Relaxed point defects in CrP2 (C2/m)

Each is one defect in a periodic cell, named by the atoms that it adds and removes. Nearby atoms may have rearranged, and its site needn't be the most stable one. Unless it was free, the lattice is the bulk crystal's, which may come from another functional.

One interstitial C atom (CCr6P12, net moment 1.3 μB), relaxed in r2SCAN with the lattice free:
19
Lattice="-3.4467 0 5.9635 -0.8305 -4.6276 -6.0904 0.8305 -4.6276 6.0904" pbc="T T T"
P -1.311 -4.5 -2.81
Cr -0.726 -6.172 -1.337
Cr -0.59 -2.996 -1.19
P -1.244 -7.781 0.504
P -1.244 -4.564 0.504
P -0.895 -1.545 0.778
Cr -3.534 -4.605 1.156
C -2.305 -1.545 1.916
P -2.793 -6.172 2.781
P -2.648 -3.074 2.789
P -0.625 -6.172 3.248
P -0.481 -3.216 3.28
Cr 0.241 -4.721 4.901
P -2.222 -1.545 5.377
P -2.272 -7.71 5.473
P -2.272 -4.635 5.473
Cr -3.186 -6.172 7.003
Cr -2.703 -3.111 7.247
P -1.818 -4.643 8.88
